Relaxed surfaces of NbTa3 (Fm-3m)

Miller indices refer to the conventional cell with roughly a = 6.6 Å. A slab's termination, or an adsorbate's site, needn't be the most stable one. Unless it was free, the lattice is the bulk crystal's, which may come from another functional.

A (110) slab (7 Nb and 21 Ta atoms), relaxed in r2SCAN+rVV10:
28
Lattice="4.6599 0 0 0 6.5901 0 0 0 28.8797" pbc="T T F"
Nb 0 0 7.531
Ta 0 3.295 7.547
Ta 2.33 1.652 7.572
Ta 2.33 4.938 7.572
Ta 2.33 0 9.789
Ta 0 1.647 9.78
Nb 2.33 3.295 9.791
Ta 0 4.943 9.78
Nb 0 0 12.119
Ta 2.33 1.649 12.113
Ta 0 3.295 12.115
Ta 2.33 4.942 12.113
Ta 2.33 0 14.44
Ta 0 1.647 14.44
Nb 2.33 3.295 14.44
Ta 0 4.944 14.44
Nb 0 0 16.761
Ta 2.33 1.649 16.767
Ta 0 3.295 16.765
Ta 2.33 4.942 16.767
Ta 2.33 0 19.091
Ta 0 1.647 19.1
Nb 2.33 3.295 19.088
Ta 0 4.943 19.1
Nb 0 0 21.349
Ta 2.33 1.652 21.308
Ta 0 3.295 21.333
Ta 2.33 4.938 21.308

A (111) slab (4 Nb and 12 Ta atoms), relaxed in r2SCAN+rVV10 with the first 6 atoms held:
16
Lattice="4.6599 0 0 -2.33 4.0356 0 0 0 29.168" pbc="T T F"
Ta 2.33 1.345 12.206
Ta 0 0 13.157
Ta 0 2.69 14.108
Nb 2.33 1.345 15.06
Ta 0 0 16.011
Ta 0 2.69 16.962
Nb 0 0 7.759
Ta 0 2.69 8.509
Ta 2.33 1.345 9.268
Ta 0 0 10.37
Nb 0 2.69 11.269
Ta 2.33 1.345 17.892
Nb 0 0 18.776
Ta 0 2.69 19.897
Ta 2.33 1.345 20.685
Ta 0 0 21.364

A (331) slab (14 Nb and 42 Ta atoms), relaxed in r2SCAN+rVV10:
56
Lattice="4.6599 0 0 0 20.312 0 0 0 25.4831" pbc="T T F"
Nb 0 20.201 7.769
Ta 2.33 18.588 8.03
Ta 0 8.442 8.162
Ta 2.33 6.864 8.326
Ta 0 17.112 8.313
Ta 0 5.401 8.684
Ta 2.33 15.482 8.744
Nb 2.33 3.721 9.023
Nb 0 13.89 9.032
Ta 0 2.202 9.392
Ta 2.33 12.297 9.401
Ta 2.33 0.574 9.616
Ta 0 10.753 9.725
Ta 2.33 9.113 9.989
Ta 0 19.226 10.169
Nb 2.33 17.629 10.548
Nb 0 7.469 10.569
Ta 2.33 5.866 10.87
Ta 0 16 10.87
Ta 0 4.275 11.24
Ta 2.33 14.384 11.247
Ta 2.33 2.662 11.611
Ta 0 12.81 11.618
Nb 0 1.078 11.97
Nb 2.33 11.203 11.994
Ta 0 9.625 12.352
Ta 2.33 19.824 12.362
Ta 2.33 8.018 12.742
Ta 0 18.174 12.742
Ta 0 6.411 13.131
Ta 2.33 16.524 13.121
Nb 2.33 4.833 13.489
Nb 0 14.958 13.513
Ta 0 3.226 13.865
Ta 2.33 13.374 13.872
Ta 2.33 1.652 14.236
Ta 0 11.761 14.243
Ta 0 0.036 14.613
Ta 2.33 10.17 14.613
Nb 0 8.567 14.914
Nb 2.33 18.719 14.935
Ta 0 17.121 15.314
Ta 2.33 6.923 15.494
Ta 0 5.283 15.758
Ta 2.33 15.461 15.867
Ta 2.33 3.739 16.082
Ta 0 13.834 16.091
Nb 0 2.146 16.451
Nb 2.33 12.314 16.46
Ta 2.33 0.554 16.739
Ta 0 10.635 16.799
Ta 2.33 9.172 17.157
Ta 0 19.235 17.17
Ta 0 7.593 17.321
Ta 2.33 17.76 17.453
Nb 0 16.146 17.714

A (100) slab (5 Nb and 15 Ta atoms), relaxed in r2SCAN+rVV10 with the first 8 atoms held:
20
Lattice="4.6599 0 0 0 4.6599 0 0 0 29.7277" pbc="T T F"
Ta 2.33 0 12.393
Ta 0 2.33 12.393
Nb 0 0 14.04
Ta 2.33 2.33 14.04
Ta 2.33 0 15.688
Ta 0 2.33 15.688
Ta 0 0 17.335
Nb 2.33 2.33 17.335
Nb 0 0 7.595
Ta 2.33 2.33 7.607
Ta 2.33 0 9.062
Ta 0 2.33 9.062
Ta 0 0 10.694
Nb 2.33 2.33 10.699
Ta 2.33 0 19.029
Ta 0 2.33 19.029
Nb 0 0 20.672
Ta 2.33 2.33 20.662
Ta 2.33 0 22.092
Ta 0 2.33 22.092

A (210) slab (14 Nb and 42 Ta atoms), relaxed in r2SCAN+rVV10:
56
Lattice="6.5901 0 0 0 14.7359 0 0 0 25.2151" pbc="T T F"
Nb 0 14.675 7.729
Ta 3.295 14.675 7.729
Ta 1.655 12.548 8.305
Ta 4.935 12.548 8.305
Ta 1.638 5.198 8.439
Ta 4.952 5.198 8.439
Ta 0 3.009 8.909
Nb 3.295 3.021 8.888
Nb 0 10.373 8.936
Ta 3.295 10.367 8.961
Ta 1.645 0.755 9.681
Ta 4.945 0.755 9.681
Ta 1.648 8.201 9.655
Ta 4.942 8.201 9.655
Nb 0 5.921 10.386
Ta 3.295 5.922 10.394
Ta 0 13.262 10.434
Nb 3.295 13.263 10.439
Ta 1.65 3.716 11.097
Ta 4.941 3.716 11.097
Ta 1.649 11.03 11.143
Ta 4.941 11.03 11.143
Nb 3.295 8.85 11.84
Ta 0 8.853 11.836
Nb 0 1.509 11.886
Ta 3.295 1.509 11.882
Ta 1.642 6.631 12.608
Ta 4.948 6.631 12.608
Ta 1.653 13.999 12.608
Ta 4.937 13.999 12.608
Nb 0 11.753 13.329
Ta 3.295 11.753 13.333
Ta 0 4.41 13.379
Nb 3.295 4.413 13.375
Ta 1.649 2.232 14.072
Ta 4.941 2.232 14.072
Ta 1.65 9.546 14.118
Ta 4.941 9.546 14.118
Ta 0 0 14.781
Nb 3.295 -0.001 14.776
Nb 0 7.341 14.829
Ta 3.295 7.34 14.821
Ta 1.645 12.507 15.534
Ta 4.945 12.507 15.534
Ta 1.648 5.061 15.56
Ta 4.942 5.061 15.56
Nb 0 2.889 16.28
Ta 3.295 2.896 16.255
Nb 3.295 10.241 16.327
Ta 0 10.253 16.306
Ta 1.638 8.064 16.776
Ta 4.952 8.064 16.776
Ta 1.655 0.714 16.91
Ta 4.935 0.714 16.91
Nb 0 13.323 17.486
Ta 3.295 13.323 17.486
